Relaxed structures from a DFT study of C on O's site next to Zr on Al's site in Al2O3 (R-3c)

They can include metastable forms, forms that only their symmetry keeps from distorting, and reference structures, such as a clean host or a free molecule. Many lattices were held, and may come from another functional. Learned potentials proposed many of the starting structures, and made any amorphous part.

A supercell with the defect (31 Al, 1 C, 47 O and 1 Zr atoms, charge -1), relaxed in r2SCAN:
80
Lattice="4.7596 8.2438 0 9.5191 0 0 4.7596 -2.7479 -8.6642" pbc="T T T"
Al 9.597 -0.022 -8.472
Al 14.238 -0.032 -8.45
Al 11.898 4.119 -8.422
Al 16.662 4.15 -8.437
O 8.025 -0.309 -7.69
O 14.807 1.518 -7.655
O 5.678 -1.41 -7.649
O 10.47 -1.395 -7.596
O 12.612 -0.112 -7.581
O 10.25 1.489 -7.595
O 12.775 2.769 -7.572
O 8.166 2.924 -7.592
O 10.288 4.04 -7.574
O 15.002 4.012 -7.59
O 12.633 5.552 -7.555
O 17.396 5.629 -7.594
Zr 7.11 1.214 -6.785
Al 11.888 1.378 -6.731
Al 9.517 5.511 -6.739
Al 14.298 5.491 -6.738
Al 11.896 -1.375 -6.254
Al 9.558 2.808 -6.251
Al 7.161 -1.483 -6.188
Al 14.228 2.769 -6.237
O 4.002 -1.513 -5.409
O 8.854 -1.52 -5.411
C 6.441 0.05 -5.358
O 11.163 0.109 -5.417
O 13.307 1.397 -5.401
O 8.745 1.465 -5.355
O 11.182 2.645 -5.405
O 6.336 2.746 -5.375
O 13.537 4.243 -5.395
O 8.79 4.251 -5.399
O 10.957 5.424 -5.403
O 15.749 5.496 -5.416
Al 4.749 -0.004 -4.592
Al 9.51 0.012 -4.565
Al 7.14 4.133 -4.57
Al 11.897 4.107 -4.551
Al 7.086 1.343 -4.059
Al 11.896 1.372 -4.092
Al 9.516 5.498 -4.085
Al 14.286 5.502 -4.091
O 3.295 -0.012 -3.264
O 15.021 6.984 -3.251
O 8.111 0.018 -3.2
O 5.46 1.285 -3.182
O 10.28 1.269 -3.212
O 7.845 2.857 -3.249
O 12.614 2.869 -3.237
O 5.663 4.143 -3.216
O 10.437 4.116 -3.233
O 7.856 5.38 -3.246
O 12.622 5.389 -3.246
O 10.205 6.923 -3.149
Al 4.738 2.752 -2.407
Al 9.502 2.751 -2.42
Al 7.141 6.869 -2.41
Al 11.902 6.882 -2.423
Al 4.764 -0.008 -1.945
Al 9.532 0.003 -1.93
Al 7.123 4.125 -1.94
Al 11.891 4.127 -1.917
O 1.662 -0.124 -1.095
O 6.42 -0.115 -1.082
O 4.037 1.461 -1.121
O 8.785 1.494 -1.091
O 6.229 2.747 -1.077
O 10.985 2.76 -1.051
O 4.029 4.015 -1.071
O 8.768 4.008 -1.12
O 6.408 5.609 -1.084
O 8.582 6.874 -1.077
O 13.369 6.881 -1.106
O 11.182 5.596 -1.047
Al 9.485 5.503 -0.259
Al 2.402 1.335 -0.249
Al 7.148 1.362 -0.238
Al 4.765 5.526 -0.235

A supercell with the defect (31 Al, 1 C, 47 O and 1 Zr atoms, charge -1), relaxed in HSE06:
80
Lattice="4.7596 8.2438 0 9.5191 0 0 4.7596 -2.7479 -8.6642" pbc="T T T"
Al 9.596 -0.022 -8.471
Al 14.24 -0.033 -8.448
Al 11.899 4.12 -8.42
Al 16.662 4.151 -8.438
O 8.018 -0.296 -7.692
O 14.818 1.517 -7.655
O 5.676 -1.41 -7.648
O 10.47 -1.395 -7.595
O 12.613 -0.113 -7.581
O 10.252 1.49 -7.597
O 12.778 2.768 -7.572
O 8.165 2.918 -7.595
O 10.288 4.04 -7.574
O 15.001 4.012 -7.591
O 12.632 5.557 -7.553
O 17.395 5.629 -7.594
Zr 7.115 1.22 -6.771
Al 11.889 1.377 -6.733
Al 9.516 5.512 -6.741
Al 14.298 5.491 -6.739
Al 11.895 -1.375 -6.253
Al 9.563 2.81 -6.251
Al 7.159 -1.482 -6.182
Al 14.228 2.769 -6.236
O 4 -1.516 -5.409
O 8.856 -1.52 -5.411
C 6.44 0.051 -5.354
O 11.164 0.109 -5.418
O 13.306 1.398 -5.402
O 8.747 1.464 -5.362
O 11.185 2.645 -5.406
O 6.338 2.747 -5.38
O 13.538 4.244 -5.396
O 8.79 4.25 -5.4
O 10.956 5.422 -5.402
O 15.749 5.495 -5.416
Al 4.747 -0.006 -4.596
Al 9.509 0.013 -4.567
Al 7.14 4.132 -4.571
Al 11.898 4.106 -4.551
Al 11.896 1.371 -4.091
Al 9.516 5.497 -4.084
Al 14.287 5.502 -4.09
Al 7.082 1.339 -4.049
O 3.295 -0.013 -3.266
O 15.022 6.984 -3.251
O 8.113 0.016 -3.199
O 5.457 1.287 -3.179
O 10.279 1.268 -3.214
O 7.845 2.855 -3.25
O 12.613 2.869 -3.237
O 5.664 4.142 -3.217
O 10.436 4.115 -3.233
O 7.856 5.379 -3.246
O 12.622 5.388 -3.247
O 10.204 6.922 -3.148
Al 9.502 2.75 -2.421
Al 4.737 2.753 -2.407
Al 7.141 6.868 -2.41
Al 11.902 6.881 -2.426
Al 4.763 -0.007 -1.943
Al 9.533 0.002 -1.928
Al 7.124 4.125 -1.939
Al 11.89 4.126 -1.916
O 1.663 -0.124 -1.094
O 6.421 -0.115 -1.083
O 4.037 1.461 -1.119
O 8.785 1.494 -1.091
O 6.229 2.747 -1.076
O 10.983 2.758 -1.054
O 4.029 4.015 -1.074
O 8.767 4.008 -1.119
O 6.408 5.61 -1.084
O 8.581 6.874 -1.076
O 13.37 6.88 -1.106
O 11.183 5.596 -1.049
Al 9.486 5.502 -0.26
Al 2.401 1.337 -0.248
Al 7.148 1.362 -0.239
Al 4.765 5.525 -0.237

A supercell with the defect (31 Al, 1 C, 47 O and 1 Zr atoms, charge -1), relaxed in PBEsol:
80
Lattice="4.7596 8.2438 0 9.5191 0 0 4.7596 -2.7479 -8.6642" pbc="T T T"
Al 9.598 -0.02 -8.47
Al 14.242 -0.032 -8.445
Al 11.898 4.118 -8.421
Al 16.66 4.15 -8.436
O 8.025 -0.31 -7.682
O 5.68 -1.413 -7.649
O 10.471 -1.395 -7.596
O 12.612 -0.112 -7.581
O 10.247 1.492 -7.593
O 14.816 1.519 -7.65
O 12.779 2.767 -7.572
O 8.16 2.921 -7.584
O 10.285 4.038 -7.575
O 15 4.01 -7.591
O 12.631 5.553 -7.556
O 17.394 5.63 -7.594
Zr 7.116 1.213 -6.789
Al 11.889 1.378 -6.732
Al 9.515 5.511 -6.74
Al 14.297 5.49 -6.74
Al 11.895 -1.374 -6.252
Al 7.159 -1.48 -6.19
Al 9.558 2.809 -6.249
Al 14.234 2.764 -6.235
O 4.002 -1.514 -5.408
O 8.855 -1.521 -5.413
C 6.442 0.049 -5.356
O 11.161 0.11 -5.418
O 13.307 1.395 -5.4
O 8.736 1.468 -5.354
O 11.184 2.643 -5.406
O 6.344 2.74 -5.377
O 13.54 4.243 -5.396
O 8.791 4.253 -5.398
O 10.954 5.422 -5.405
O 15.748 5.495 -5.416
Al 4.75 -0.005 -4.591
Al 9.504 0.012 -4.568
Al 7.141 4.133 -4.571
Al 11.899 4.107 -4.553
Al 7.086 1.348 -4.064
Al 11.895 1.371 -4.09
Al 9.516 5.497 -4.084
Al 14.286 5.502 -4.09
O 3.295 -0.011 -3.264
O 15.019 6.985 -3.251
O 8.111 0.02 -3.201
O 5.458 1.285 -3.184
O 10.279 1.268 -3.212
O 7.846 2.859 -3.249
O 12.612 2.87 -3.236
O 5.665 4.143 -3.217
O 10.438 4.116 -3.232
O 7.856 5.379 -3.245
O 12.621 5.388 -3.247
O 10.2 6.923 -3.147
Al 9.503 2.75 -2.421
Al 4.739 2.754 -2.409
Al 7.14 6.869 -2.413
Al 11.9 6.884 -2.43
Al 4.762 -0.006 -1.942
Al 9.532 0.003 -1.927
Al 7.126 4.125 -1.937
Al 11.891 4.128 -1.914
O 1.662 -0.127 -1.095
O 6.419 -0.115 -1.084
O 4.037 1.466 -1.119
O 8.786 1.495 -1.091
O 6.23 2.747 -1.079
O 4.03 4.015 -1.07
O 8.772 4.007 -1.116
O 6.409 5.61 -1.083
O 8.579 6.877 -1.076
O 13.365 6.879 -1.105
O 10.985 2.759 -1.05
O 11.183 5.599 -1.048
Al 2.401 1.333 -0.252
Al 9.486 5.505 -0.261
Al 7.149 1.362 -0.242
Al 4.764 5.526 -0.236

A supercell with the defect (31 Al, 1 C, 47 O and 1 Zr atoms, charge -1), relaxed in RPBE:
80
Lattice="4.7596 8.2438 0 9.5191 0 0 4.7596 -2.7479 -8.6642" pbc="T T T"
Al 9.601 -0.02 -8.471
Al 14.24 -0.034 -8.446
Al 11.897 4.118 -8.421
Al 16.659 4.151 -8.437
O 8.032 -0.312 -7.68
O 5.677 -1.409 -7.645
O 10.468 -1.397 -7.597
O 12.613 -0.109 -7.581
O 10.248 1.488 -7.592
O 14.81 1.516 -7.649
O 12.773 2.768 -7.572
O 8.157 2.923 -7.584
O 10.286 4.043 -7.575
O 15.002 4.013 -7.59
O 12.633 5.549 -7.555
O 17.397 5.627 -7.595
Zr 7.113 1.21 -6.793
Al 11.888 1.378 -6.732
Al 9.516 5.512 -6.74
Al 14.297 5.49 -6.74
Al 11.895 -1.374 -6.252
Al 7.159 -1.479 -6.186
Al 9.557 2.809 -6.248
Al 14.232 2.765 -6.235
O 4.001 -1.509 -5.41
O 8.853 -1.517 -5.411
C 6.443 0.048 -5.358
O 11.159 0.107 -5.418
O 13.311 1.395 -5.4
O 8.74 1.469 -5.351
O 11.182 2.646 -5.405
O 6.339 2.743 -5.376
O 13.538 4.24 -5.395
O 8.788 4.251 -5.398
O 10.958 5.423 -5.403
O 15.752 5.495 -5.416
Al 4.755 -0.003 -4.595
Al 9.504 0.012 -4.568
Al 7.141 4.132 -4.571
Al 11.899 4.107 -4.552
Al 7.087 1.346 -4.069
Al 11.896 1.37 -4.09
Al 9.516 5.498 -4.084
Al 14.286 5.502 -4.089
O 3.292 -0.012 -3.265
O 15.021 6.982 -3.251
O 8.108 0.02 -3.202
O 5.461 1.288 -3.187
O 10.282 1.272 -3.21
O 7.847 2.855 -3.249
O 12.614 2.866 -3.235
O 5.66 4.144 -3.216
O 10.434 4.116 -3.231
O 7.858 5.383 -3.246
O 12.624 5.391 -3.246
O 10.205 6.921 -3.151
Al 9.502 2.75 -2.422
Al 4.739 2.753 -2.41
Al 7.141 6.869 -2.413
Al 11.901 6.885 -2.431
Al 4.763 -0.006 -1.945
Al 9.532 0.002 -1.927
Al 7.125 4.125 -1.938
Al 11.891 4.128 -1.914
O 1.66 -0.122 -1.094
O 6.417 -0.112 -1.085
O 4.036 1.461 -1.12
O 8.785 1.491 -1.091
O 6.234 2.747 -1.079
O 4.026 4.018 -1.068
O 8.768 4.01 -1.117
O 6.406 5.606 -1.083
O 8.584 6.876 -1.077
O 13.37 6.879 -1.105
O 10.99 2.76 -1.046
O 11.18 5.594 -1.046
Al 9.484 5.504 -0.262
Al 2.402 1.333 -0.25
Al 7.149 1.361 -0.242
Al 4.763 5.526 -0.235
